Relaxed structures from a DFT study of Rh on Al's site at the intrinsic stacking fault on (111) in Al (Fm-3m)

They can include metastable forms, forms that only their symmetry keeps from distorting, and reference structures, such as a clean host or a free molecule. Many lattices were held, and may come from another functional. Learned potentials proposed many of the starting structures, and made any amorphous part.

A periodic cell with the fault and a point defect at one site (131 Al and 1 Rh atoms), relaxed in r2SCAN:
132
Lattice="8.4618 -4.8854 0 0 9.7708 0 0 0 25.3872" pbc="T T T"
Al 5.642 -3.256 2.289
Al 8.46 -3.256 2.289
Al 4.234 -0.816 2.29
Al 7.051 -0.815 2.289
Al 2.823 1.63 2.289
Al 5.641 1.63 2.289
Al 1.41 4.075 2.29
Al 4.232 4.07 2.289
Al 7.048 4.069 2.29
Al 0.001 6.514 2.289
Al 2.819 6.514 2.289
Al 1.41 8.954 2.289
Al 2.824 -1.629 4.601
Al 5.64 -1.628 4.598
Al 1.41 0.814 4.617
Al 4.233 0.811 4.601
Al 7.051 0.814 4.59
Al 0.002 3.26 4.601
Al 2.819 3.26 4.601
Al 5.642 3.257 4.598
Al 8.458 3.257 4.601
Al 1.41 5.699 4.598
Al 4.231 5.7 4.59
Al 7.05 5.697 4.601
Al 7.054 -2.444 6.904
Al -0.001 0 6.938
Al 2.821 0 6.938
Al 5.646 0 6.907
Al 8.459 0.004 6.907
Al 1.41 2.444 6.938
Al 4.229 2.441 6.904
Al 7.049 2.439 6.907
Al 2.823 4.89 6.907
Al 5.636 4.885 6.907
Al 1.41 7.331 6.904
Al 4.233 7.324 6.907
Al 5.669 -3.273 9.218
Al 4.269 -0.836 9.195
Al 7.079 -0.83 9.218
Al 5.613 1.612 9.218
Al 7.013 4.049 9.195
Al 1.41 4.116 9.195
Al 4.203 4.055 9.218
Al 0 6.546 9.218
Al 2.821 6.546 9.218
Al 1.41 -0.786 9.256
Al 0.024 1.614 9.256
Al 2.796 1.614 9.256
Rh 1.41 0.814 11.436
Al 7.106 -4.092 11.506
Al 2.811 -1.571 11.506
Al 5.643 -1.63 11.507
Al 4.177 0.794 11.506
Al 7.051 0.814 11.51
Al 0.045 3.22 11.506
Al 2.776 3.22 11.506
Al 5.639 3.256 11.507
Al 1.41 5.702 11.507
Al 4.231 5.7 11.51
Al 0.009 8.2 11.506
Al 1.41 -0.784 13.77
Al 4.259 -0.83 13.835
Al 7.074 -0.826 13.804
Al 0.027 1.613 13.77
Al 2.794 1.613 13.77
Al 5.62 1.615 13.804
Al 8.461 1.653 13.804
Al 1.41 4.103 13.835
Al 4.209 4.06 13.804
Al 7.024 4.055 13.835
Al 2.822 6.539 13.804
Al 5.662 6.5 13.804
Al 7.053 -4.07 16.13
Al 2.819 -1.628 16.13
Al 5.648 -1.633 16.126
Al 1.41 0.814 16.099
Al 4.23 0.815 16.13
Al 7.051 0.814 16.118
Al 0 3.256 16.13
Al 2.821 3.256 16.13
Al 5.634 3.253 16.126
Al 1.41 5.708 16.126
Al 4.231 5.7 16.118
Al 0.001 8.143 16.13
Al 4.231 -2.443 18.43
Al 7.049 -2.441 18.438
Al 2.822 -0.001 18.431
Al 5.642 0 18.43
Al 1.41 2.444 18.431
Al 4.234 2.444 18.438
Al 7.051 2.442 18.43
Al 0 4.886 18.43
Al 2.821 4.886 18.43
Al 5.64 4.885 18.43
Al 8.46 4.885 18.431
Al 1.41 7.325 18.438
Al 5.64 -3.256 20.746
Al 8.458 -3.255 20.748
Al 4.232 -0.815 20.743
Al 7.05 -0.813 20.746
Al 2.825 1.631 20.748
Al 5.643 1.629 20.746
Al 1.41 4.072 20.743
Al 4.232 4.072 20.746
Al 7.051 4.071 20.743
Al 0 6.512 20.746
Al 2.821 6.512 20.746
Al 1.41 8.952 20.748
Al 5.639 -1.627 23.054
Al 8.46 -1.624 23.053
Al 1.41 0.814 23.059
Al 4.235 0.813 23.053
Al 7.051 0.814 23.056
Al 2.822 3.261 23.053
Al 5.643 3.258 23.054
Al 8.459 3.253 23.053
Al 1.41 5.697 23.054
Al 4.231 5.7 23.056
Al 7.047 5.699 23.053
Al 2.824 8.139 23.053
Al 4.231 -2.441 25.368
Al 7.053 -2.444 25.364
Al 2.824 -0.002 25.364
Al 5.64 -0.001 25.368
Al 1.41 2.447 25.364
Al 4.229 2.442 25.364
Al 7.051 2.445 25.368
Al 0.002 4.885 25.368
Al 2.819 4.885 25.368
Al 5.643 4.884 25.368
Al 8.458 4.883 25.364
Al 1.41 7.33 25.364

A periodic cell with the fault and a point defect at one site (131 Al and 1 Rh atoms), relaxed in r2SCAN:
132
Lattice="8.4618 -4.8854 0 0 9.7708 0 0 0 25.3872" pbc="T T T"
Al 5.641 -3.257 2.284
Al 8.46 -3.26 2.295
Al 4.234 -0.814 2.295
Al 7.052 -0.815 2.291
Al 2.821 1.628 2.312
Al 5.643 1.626 2.295
Al 1.412 4.074 2.295
Al 4.229 4.074 2.295
Al 7.051 4.071 2.291
Al 0 6.514 2.284
Al 2.821 6.514 2.291
Al 1.407 8.956 2.295
Al 2.821 -1.623 4.595
Al 5.646 -1.632 4.598
Al 1.409 0.814 4.63
Al 4.232 0.814 4.63
Al 7.057 0.812 4.598
Al 0.005 3.254 4.595
Al 2.821 3.258 4.63
Al 5.636 3.254 4.595
Al 8.457 3.254 4.598
Al 1.41 5.705 4.598
Al 4.231 5.705 4.598
Al 7.046 5.697 4.598
Al 7.079 -2.458 6.913
Al 4.23 -2.411 6.913
Al 2.821 0.031 6.942
Al 5.676 -0.02 6.9
Al 1.437 2.427 6.942
Al 4.204 2.427 6.942
Al 7.024 2.427 6.913
Al 0.027 4.869 6.913
Al 2.821 4.925 6.9
Al 5.614 4.869 6.913
Al 8.427 4.865 6.9
Al 1.411 7.36 6.913
Rh 2.821 1.628 9.118
Al 5.641 -3.257 9.196
Al 1.438 -0.762 9.193
Al 4.204 -0.762 9.193
Al 7.056 -0.817 9.193
Al 0.059 1.626 9.193
Al 5.583 1.626 9.193
Al 1.442 4.022 9.193
Al 4.2 4.022 9.193
Al 7.047 4.068 9.193
Al 0 6.514 9.196
Al 2.821 6.519 9.193
Al 7.072 -4.057 11.482
Al 5.619 -1.617 11.482
Al 8.433 -1.612 11.506
Al 1.438 0.83 11.454
Al 4.203 0.83 11.454
Al 7.031 0.828 11.482
Al 2.821 3.225 11.454
Al 5.67 3.273 11.506
Al 1.409 5.675 11.482
Al 4.232 5.675 11.482
Al 2.821 8.109 11.506
Al 0.022 8.154 11.482
Al 5.641 -3.257 13.811
Al 1.413 -0.815 13.819
Al 4.229 -0.815 13.819
Al 7.045 -0.811 13.815
Al 0.001 1.631 13.819
Al 2.821 1.628 13.79
Al 5.64 1.631 13.819
Al 1.409 4.069 13.819
Al 4.232 4.069 13.819
Al 7.058 4.075 13.815
Al 0 6.514 13.811
Al 2.821 6.507 13.815
Al 7.051 -4.071 16.133
Al 5.641 -1.629 16.133
Al 8.457 -1.626 16.138
Al 1.408 0.813 16.134
Al 4.233 0.813 16.134
Al 7.052 0.815 16.133
Al 2.821 3.259 16.134
Al 5.646 3.259 16.138
Al 1.41 5.7 16.133
Al 4.232 5.7 16.133
Al 0 8.142 16.133
Al 2.821 8.137 16.138
Al 7.051 -2.441 18.438
Al 0 0 18.437
Al 2.821 -0.005 18.44
Al 5.642 0 18.437
Al 8.46 0 18.438
Al 1.406 2.445 18.44
Al 4.236 2.445 18.44
Al 7.052 2.444 18.438
Al 2.821 4.886 18.437
Al 5.643 4.885 18.438
Al 1.411 7.327 18.438
Al 4.23 7.327 18.438
Al 8.458 -3.257 20.749
Al 4.233 -0.817 20.749
Al 5.645 1.628 20.749
Al 1.409 4.074 20.749
Al 4.233 4.074 20.749
Al 1.408 8.953 20.749
Al 5.641 -3.257 20.752
Al 7.05 -0.814 20.751
Al 2.821 1.628 20.755
Al 7.053 4.072 20.751
Al 0 6.514 20.752
Al 2.821 6.512 20.751
Al 7.053 -4.072 23.061
Al 2.821 -1.627 23.058
Al 5.641 -1.627 23.061
Al 1.407 0.812 23.058
Al 4.234 0.812 23.058
Al 7.05 0.813 23.061
Al 0.002 3.256 23.058
Al 2.821 3.261 23.058
Al 5.64 3.256 23.058
Al 1.412 5.699 23.061
Al 4.229 5.699 23.061
Al 0 8.144 23.061
Al 7.052 -2.441 25.371
Al 2.821 -0.002 25.371
Al 5.644 -0.002 25.373
Al 8.461 -0.001 25.371
Al 1.409 2.444 25.371
Al 4.233 2.444 25.371
Al 7.051 2.444 25.371
Al 2.821 4.889 25.373
Al 5.642 4.884 25.371
Al 8.459 4.884 25.373
Al 1.412 7.328 25.371
Al 4.229 7.328 25.371

A periodic cell with the fault and a point defect at one site (131 Al and 1 Rh atoms), relaxed in r2SCAN:
132
Lattice="8.4618 -4.8854 0 0 9.7708 0 0 0 25.3872" pbc="T T T"
Al 0 0 0.005
Al 5.646 -3.26 2.292
Al 1.411 -0.815 2.326
Al 4.236 -0.816 2.293
Al 7.051 -0.809 2.293
Al 0 1.629 2.326
Al 2.816 1.626 2.292
Al 5.637 1.625 2.293
Al 1.411 4.076 2.293
Al 4.226 4.069 2.293
Al 7.051 4.071 2.326
Al 0 6.519 2.292
Al 2.824 6.511 2.293
Al 7.079 -4.087 4.641
Al 2.856 -1.649 4.591
Al 5.669 -1.645 4.607
Al 1.383 0.799 4.641
Al 4.203 0.798 4.607
Al 7.052 0.847 4.607
Al 2.793 3.241 4.607
Al 5.606 3.237 4.591
Al 0 3.297 4.591
Al 1.41 5.732 4.607
Al 4.259 5.684 4.607
Al 0 8.174 4.641
Al 7.08 -2.494 6.893
Al 4.23 -2.442 6.895
Rh 0 0 6.856
Al 2.762 0 6.893
Al 5.641 0 6.895
Al 1.381 2.392 6.893
Al 4.231 2.443 6.895
Al 7.081 2.493 6.893
Al 0 4.885 6.895
Al 2.821 4.885 6.895
Al 5.7 4.886 6.893
Al 1.381 7.379 6.893
Al 1.381 -0.797 9.131
Al 0 1.595 9.131
Al 7.08 4.088 9.131
Al 5.611 -3.239 9.189
Al 4.203 -0.799 9.174
Al 7.052 -0.846 9.174
Al 2.851 1.646 9.189
Al 5.669 1.645 9.174
Al 1.41 4.039 9.174
Al 4.259 4.087 9.174
Al 0 6.479 9.189
Al 2.793 6.53 9.174
Al 7.049 -4.07 11.461
Al 2.815 -1.625 11.493
Al 5.642 -1.624 11.494
Al 1.412 0.815 11.461
Al 4.234 0.812 11.494
Al 7.048 0.812 11.494
Al 0 3.251 11.493
Al 2.82 3.261 11.494
Al 5.647 3.26 11.493
Al 1.414 5.698 11.494
Al 4.227 5.697 11.494
Al 0 8.14 11.461
Al 5.64 -3.256 13.822
Al 1.412 -0.815 13.814
Al 4.231 -0.814 13.824
Al 7.051 -0.815 13.824
Al 0 1.63 13.814
Al 2.822 1.629 13.822
Al 5.642 1.629 13.824
Al 1.41 4.071 13.824
Al 4.231 4.071 13.824
Al 7.05 4.07 13.814
Al 0 6.513 13.822
Al 2.82 6.514 13.824
Al 7.048 -4.069 16.138
Al 2.82 -1.628 16.136
Al 5.64 -1.629 16.138
Al 1.414 0.816 16.138
Al 4.231 0.816 16.138
Al 7.053 0.813 16.138
Al 0 3.257 16.136
Al 2.822 3.257 16.138
Al 5.641 3.257 16.136
Al 1.409 5.698 16.138
Al 4.23 5.701 16.138
Al 0 8.138 16.138
Al 4.23 -2.442 18.442
Al 7.05 -2.44 18.44
Al 0 0 18.445
Al 2.824 0 18.44
Al 5.641 0 18.443
Al 1.412 2.446 18.44
Al 4.232 2.443 18.442
Al 7.05 2.44 18.44
Al 0 4.884 18.442
Al 2.821 4.885 18.443
Al 5.638 4.886 18.44
Al 1.412 7.325 18.44
Al 5.643 -3.258 20.753
Al 1.414 -0.816 20.754
Al 4.229 -0.815 20.757
Al 7.053 -0.815 20.757
Al 0 1.633 20.754
Al 2.819 1.628 20.753
Al 5.642 1.63 20.757
Al 1.409 4.07 20.757
Al 4.232 4.071 20.757
Al 7.048 4.069 20.754
Al 0 6.516 20.753
Al 2.82 6.515 20.757
Al 7.049 -4.07 23.065
Al 2.824 -1.63 23.066
Al 5.641 -1.63 23.065
Al 1.412 0.815 23.065
Al 4.23 0.816 23.065
Al 7.053 0.815 23.065
Al 0 3.261 23.066
Al 2.821 3.255 23.065
Al 5.638 3.255 23.066
Al 1.409 5.7 23.065
Al 4.232 5.701 23.065
Al 0 8.14 23.065
Al 4.231 -2.443 25.374
Al 7.053 -2.44 25.378
Al 2.822 -0.003 25.378
Al 5.641 0 25.366
Al 1.409 2.445 25.378
Al 4.23 2.442 25.374
Al 7.049 2.443 25.378
Al 0 4.886 25.374
Al 2.821 4.885 25.366
Al 5.64 4.883 25.378
Al 1.413 7.328 25.378

A periodic cell with the fault and a point defect at one site (131 Al and 1 Rh atoms), relaxed in r2SCAN:
132
Lattice="8.4618 -4.8854 0 0 9.7708 0 0 0 25.3872" pbc="T T T"
Al 2.821 0.032 0.035
Al 1.438 2.426 0.035
Al 4.203 2.426 0.035
Al 5.641 -3.257 2.281
Al 1.438 -0.765 2.281
Al 4.203 -0.765 2.281
Al 7.052 -0.814 2.281
Al 0.056 1.628 2.281
Rh 2.821 1.628 2.287
Al 5.585 1.628 2.281
Al 1.439 4.022 2.281
Al 4.203 4.022 2.281
Al 7.051 4.071 2.281
Al 0 6.514 2.281
Al 2.821 6.514 2.281
Al 1.437 0.829 4.528
Al 4.205 0.829 4.528
Al 2.821 3.226 4.528
Al 7.078 -4.057 4.565
Al 5.616 -1.612 4.565
Al 8.431 -1.611 4.58
Al 7.025 0.828 4.565
Al 5.672 3.275 4.58
Al 1.411 5.67 4.565
Al 4.23 5.67 4.565
Al 2.821 8.107 4.58
Al 0.025 8.158 4.565
Al 2.821 -0.001 6.848
Al 1.409 2.443 6.848
Al 4.232 2.443 6.848
Al 7.047 -2.441 6.881
Al 0.004 0.003 6.882
Al 5.637 0.003 6.882
Al 8.458 0.003 6.881
Al 7.056 2.445 6.881
Al 2.821 4.88 6.882
Al 5.645 4.888 6.881
Al 1.41 7.323 6.881
Al 4.231 7.323 6.881
Al 5.641 -3.257 9.187
Al 8.46 -3.255 9.178
Al 4.231 -0.817 9.178
Al 7.051 -0.814 9.182
Al 2.821 1.628 9.166
Al 5.643 1.63 9.178
Al 1.408 4.072 9.178
Al 4.234 4.072 9.178
Al 7.052 4.072 9.182
Al 0 6.514 9.187
Al 2.821 6.513 9.182
Al 1.411 8.954 9.178
Al 5.643 -1.627 11.497
Al 8.461 -1.628 11.497
Al 1.406 0.812 11.496
Al 4.235 0.812 11.496
Al 7.051 0.812 11.497
Al 2.821 3.262 11.496
Al 5.642 3.258 11.497
Al 8.46 3.258 11.497
Al 1.412 5.7 11.497
Al 4.229 5.7 11.497
Al 7.052 5.698 11.497
Al 2.821 8.141 11.497
Al 5.641 -3.257 13.829
Al 8.459 -3.257 13.828
Al 4.232 -0.817 13.828
Al 7.053 -0.815 13.829
Al 2.821 1.628 13.834
Al 5.644 1.629 13.828
Al 1.409 4.074 13.828
Al 4.233 4.074 13.828
Al 7.05 4.07 13.829
Al 0 6.514 13.829
Al 2.821 6.515 13.829
Al 1.409 8.954 13.828
Al 2.821 -1.627 16.146
Al 5.642 -1.627 16.149
Al 1.407 0.812 16.147
Al 4.234 0.812 16.147
Al 7.051 0.813 16.149
Al 0.001 3.256 16.146
Al 2.821 3.261 16.147
Al 5.64 3.256 16.146
Al 8.461 3.258 16.149
Al 1.412 5.7 16.149
Al 4.229 5.7 16.149
Al 7.052 5.698 16.149
Al 4.229 -2.442 18.453
Al 7.052 -2.442 18.453
Al 2.821 -0.003 18.453
Al 5.645 -0.002 18.454
Al 1.408 2.444 18.453
Al 4.234 2.444 18.453
Al 7.05 2.444 18.453
Al -0.001 4.884 18.453
Al 2.821 4.89 18.454
Al 5.642 4.884 18.453
Al 8.458 4.883 18.454
Al 1.412 7.328 18.453
Al 5.641 -3.257 20.757
Al 8.461 -3.26 20.768
Al 4.234 -0.814 20.768
Al 7.052 -0.815 20.764
Al 2.821 1.628 20.78
Al 5.642 1.625 20.768
Al 1.412 4.074 20.768
Al 4.229 4.074 20.768
Al 7.051 4.071 20.764
Al 0 6.514 20.757
Al 2.821 6.514 20.764
Al 1.407 8.957 20.768
Al 2.821 -1.622 23.069
Al 5.645 -1.631 23.069
Al 1.41 0.814 23.103
Al 4.231 0.814 23.103
Al 7.056 0.813 23.069
Al 0.005 3.254 23.069
Al 2.821 3.257 23.103
Al 5.636 3.254 23.069
Al 8.458 3.254 23.069
Al 1.41 5.704 23.069
Al 4.232 5.704 23.069
Al 7.047 5.698 23.069
Al 7.078 -2.457 25.382
Al 4.23 -2.413 25.382
Al 5.672 -0.018 25.368
Al 7.025 2.428 25.382
Al 0.026 4.87 25.382
Al 2.821 4.922 25.368
Al 5.616 4.87 25.382
Al 8.43 4.867 25.368
Al 1.411 7.358 25.382

A periodic cell with the fault and a point defect at one site (131 Al and 1 Rh atoms), relaxed in r2SCAN:
132
Lattice="8.4618 -4.8854 0 0 9.7708 0 0 0 25.3872" pbc="T T T"
Al 1.382 -0.798 2.223
Al 0 1.596 2.223
Al 7.079 4.087 2.223
Al 5.611 -3.239 2.275
Al 4.205 -0.8 2.262
Al 7.053 -0.844 2.262
Al 2.851 1.646 2.275
Al 5.666 1.644 2.262
Al 1.409 4.041 2.262
Al 4.257 4.085 2.262
Al 0 6.479 2.275
Al 2.795 6.53 2.262
Al 7.052 -4.071 4.539
Al 1.41 0.814 4.539
Al 0 8.142 4.539
Al 2.815 -1.625 4.573
Al 5.637 -1.626 4.573
Al 4.235 0.817 4.573
Al 7.051 0.809 4.573
Al 0 3.251 4.573
Al 2.825 3.259 4.573
Al 5.647 3.26 4.573
Al 1.41 5.695 4.573
Al 4.227 5.702 4.573
Al 4.23 -2.442 6.882
Al 7.048 -2.442 6.879
Al 0 0 6.866
Al 2.823 0.002 6.879
Al 5.641 0 6.889
Al 1.413 2.444 6.879
Al 4.232 2.443 6.882
Al 7.052 2.44 6.879
Al 0 4.885 6.882
Al 2.821 4.885 6.889
Al 5.639 4.888 6.879
Al 1.41 7.325 6.879
Al 5.637 -3.255 9.184
Al 1.414 -0.817 9.184
Al 4.231 -0.815 9.185
Al 7.053 -0.814 9.185
Al 0 1.633 9.184
Al 2.825 1.631 9.184
Al 5.64 1.629 9.185
Al 1.409 4.072 9.185
Al 4.231 4.07 9.185
Al 7.047 4.069 9.184
Al 0 6.509 9.184
Al 2.822 6.515 9.185
Al 7.049 -4.07 11.504
Al 2.821 -1.629 11.504
Al 5.64 -1.629 11.502
Al 1.413 0.816 11.504
Al 4.231 0.815 11.502
Al 7.052 0.814 11.502
Al 0 3.257 11.504
Al 2.821 3.256 11.502
Al 5.641 3.257 11.504
Al 1.409 5.699 11.502
Al 4.231 5.701 11.502
Al 0 8.139 11.504
Al 5.641 -3.257 13.834
Al 1.413 -0.816 13.834
Al 4.231 -0.815 13.836
Al 7.052 -0.814 13.836
Al 0 1.632 13.834
Al 2.821 1.629 13.834
Al 5.64 1.629 13.836
Al 1.409 4.072 13.836
Al 4.231 4.07 13.836
Al 7.049 4.07 13.834
Al 0 6.514 13.834
Al 2.821 6.514 13.836
Al 7.047 -4.069 16.154
Al 2.825 -1.631 16.154
Al 5.64 -1.629 16.153
Al 1.414 0.817 16.154
Al 4.231 0.815 16.153
Al 7.053 0.814 16.153
Al 0 3.261 16.154
Al 2.822 3.256 16.153
Al 5.637 3.255 16.154
Al 1.409 5.699 16.153
Al 4.231 5.701 16.153
Al 0 8.138 16.154
Al 5.641 0 18.449
Al 2.821 4.885 18.449
Al 4.232 -2.443 18.456
Al 7.052 -2.44 18.459
Al 0 0 18.472
Al 2.823 -0.002 18.459
Al 1.41 2.446 18.459
Al 4.23 2.442 18.456
Al 7.048 2.442 18.459
Al 0 4.886 18.456
Al 5.639 4.883 18.459
Al 1.413 7.327 18.459
Al 5.647 -3.26 20.765
Al 1.41 -0.814 20.799
Al 4.235 -0.817 20.765
Al 7.051 -0.809 20.765
Al 0 1.628 20.799
Al 2.815 1.625 20.765
Al 5.637 1.626 20.765
Al 1.41 4.076 20.765
Al 4.227 4.069 20.765
Al 7.052 4.071 20.799
Al 0 6.52 20.765
Al 2.825 6.511 20.765
Al 7.079 -4.087 23.115
Al 2.851 -1.646 23.063
Al 5.666 -1.644 23.076
Al 1.382 0.798 23.115
Al 4.205 0.8 23.076
Al 7.053 0.844 23.076
Al 2.795 3.241 23.076
Al 5.611 3.239 23.063
Al 0 3.292 23.063
Al 1.409 5.729 23.076
Al 4.257 5.686 23.076
Al 0 8.175 23.115
Al 7.08 -2.492 25.363
Al 4.231 -2.443 25.363
Rh 0 0 25.363
Al 2.763 0 25.363
Al 5.641 0 25.363
Al 1.382 2.393 25.363
Al 4.231 2.443 25.363
Al 7.08 2.492 25.363
Al 0 4.885 25.363
Al 2.821 4.885 25.363
Al 5.698 4.885 25.363
Al 1.382 7.378 25.363
